Relaxed structures: Rb2BaCd2O4

In Rb2BaCd2O4, every Ba atom was replaced by Ca or Sr. Each began in the structure of Rb2BaCd2O4, and the atoms and the lattice relaxed within its symmetry.

Rb2BaCd2O4 (C2/m), relaxed in r2SCAN (our DFT code):
{"group": "C2/m", "cell": {"a": 13.119, "b": 3.905, "c": 9.546, "beta": 128.76}, "sites": [["Ba", "2a", 0, 0, 0], ["Cd", "4i", 0.1312, 0.5, 0.3737], ["O", "4i", 0.0609, 0.5, 0.868], ["O", "4i", 0.2214, 0, 0.3419], ["Rb", "4i", 0.1756, 0, 0.7805]]}

Rb2BaCd2O4 (C2/m), relaxed in LDA (VASP):
{"group": "C2/m", "cell": {"a": 12.808, "b": 3.828, "c": 9.313, "beta": 128.44}, "sites": [["Ba", "2a", 0, 0, 0], ["Cd", "4i", 0.1288, 0.5, 0.373], ["O", "4i", 0.0651, 0.5, 0.8713], ["O", "4i", 0.2204, 0, 0.3396], ["Rb", "4i", 0.1777, 0, 0.7816]]}

Rb2BaCd2O4 (C2/m), relaxed in OFR2 (VASP):
{"group": "C2/m", "cell": {"a": 13.044, "b": 3.88, "c": 9.458, "beta": 128.63}, "sites": [["Ba", "2a", 0, 0, 0], ["Cd", "4i", 0.13, 0.5, 0.3735], ["O", "4i", 0.0632, 0.5, 0.871], ["O", "4i", 0.2208, 0, 0.3392], ["Rb", "4i", 0.1758, 0, 0.7801]]}

Rb2CaCd2O4 (C2/m), relaxed in PBEsol (our DFT code):
{"group": "C2/m", "cell": {"a": 12.986, "b": 3.667, "c": 9.067, "beta": 129.73}, "sites": [["Ca", "2a", 0, 0, 0], ["Cd", "4i", 0.1288, 0.5, 0.3685], ["O", "4i", 0.0624, 0.5, 0.8957], ["O", "4i", 0.2167, 0, 0.3255], ["Rb", "4i", 0.1752, 0, 0.7822]]}

Rb2CaCd2O4 (C2/m), relaxed in OFR2 (VASP):
{"group": "C2/m", "cell": {"a": 13.014, "b": 3.671, "c": 9.063, "beta": 129.49}, "sites": [["Ca", "2a", 0, 0, 0], ["Cd", "4i", 0.1285, 0.5, 0.3692], ["O", "4i", 0.0631, 0.5, 0.8961], ["O", "4i", 0.2158, 0, 0.324], ["Rb", "4i", 0.175, 0, 0.7822]]}

Rb2CaCd2O4 (C2/m), relaxed in LDA (SIESTA):
{"group": "C2/m", "cell": {"a": 12.701, "b": 3.592, "c": 8.865, "beta": 129.11}, "sites": [["Ca", "2a", 0, 0, 0], ["Cd", "4i", 0.1272, 0.5, 0.3682], ["O", "4i", 0.066, 0.5, 0.8977], ["O", "4i", 0.2158, 0, 0.3232], ["Rb", "4i", 0.1742, 0, 0.781]]}

Rb2SrCd2O4 (C2/m), relaxed in PBEsol (our DFT code):
{"group": "C2/m", "cell": {"a": 13.017, "b": 3.78, "c": 9.231, "beta": 129.34}, "sites": [["Cd", "4i", 0.1296, 0.5, 0.3707], ["O", "4i", 0.0627, 0.5, 0.8837], ["O", "4i", 0.2188, 0, 0.3325], ["Rb", "4i", 0.1757, 0, 0.7817], ["Sr", "2a", 0, 0, 0]]}

Rb2SrCd2O4 (C2/m), relaxed in LDA (VASP):
{"group": "C2/m", "cell": {"a": 12.813, "b": 3.729, "c": 9.093, "beta": 128.94}, "sites": [["Cd", "4i", 0.1282, 0.5, 0.3708], ["O", "4i", 0.0652, 0.5, 0.8848], ["O", "4i", 0.2179, 0, 0.3315], ["Rb", "4i", 0.1766, 0, 0.7823], ["Sr", "2a", 0, 0, 0]]}

Rb2SrCd2O4 (C2/m), relaxed in OFR2 (VASP):
{"group": "C2/m", "cell": {"a": 13.037, "b": 3.779, "c": 9.238, "beta": 129.07}, "sites": [["Cd", "4i", 0.1294, 0.5, 0.3712], ["O", "4i", 0.0635, 0.5, 0.8839], ["O", "4i", 0.2182, 0, 0.3314], ["Rb", "4i", 0.1756, 0, 0.7815], ["Sr", "2a", 0, 0, 0]]}

Rb2SrCd2O4 (C2/m), held on the lattice of Rb2BaCd2O4, relaxed in r2SCAN (our DFT code):
{"group": "C2/m", "cell": {"a": 13.119, "b": 3.905, "c": 9.542, "beta": 128.74}, "sites": [["Cd", "4i", 0.1342, 0.5, 0.3681], ["O", "4i", 0.0573, 0.5, 0.8812], ["O", "4i", 0.221, 0, 0.3389], ["Rb", "4i", 0.1757, 0, 0.7851], ["Sr", "2a", 0, 0, 0]]}

Rb2SrCd2O4 (C2/m), held on the lattice of Rb2BaCd2O4, relaxed in PBEsol (our DFT code):
{"group": "C2/m", "cell": {"a": 13.038, "b": 3.884, "c": 9.447, "beta": 128.85}, "sites": [["Cd", "4i", 0.1333, 0.5, 0.3681], ["O", "4i", 0.0587, 0.5, 0.8827], ["O", "4i", 0.221, 0, 0.3375], ["Rb", "4i", 0.1759, 0, 0.7847], ["Sr", "2a", 0, 0, 0]]}

Rb2SrCd2O4 (C2/m), held on the lattice of Rb2BaCd2O4, relaxed in OFR2 (VASP):
{"group": "C2/m", "cell": {"a": 13.045, "b": 3.88, "c": 9.457, "beta": 128.63}, "sites": [["Cd", "4i", 0.133, 0.5, 0.3683], ["O", "4i", 0.0598, 0.5, 0.8833], ["O", "4i", 0.2206, 0, 0.3363], ["Rb", "4i", 0.1756, 0, 0.7843], ["Sr", "2a", 0, 0, 0]]}

Rb2SrCd2O4 (C2/m), held on the lattice of Rb2BaCd2O4, relaxed in LDA (SIESTA):
{"group": "C2/m", "cell": {"a": 12.701, "b": 3.8, "c": 9.275, "beta": 128.13}, "sites": [["Cd", "4i", 0.1319, 0.5, 0.3674], ["O", "4i", 0.0628, 0.5, 0.884], ["O", "4i", 0.2209, 0, 0.3359], ["Rb", "4i", 0.1759, 0, 0.7842], ["Sr", "2a", 0, 0, 0]]}
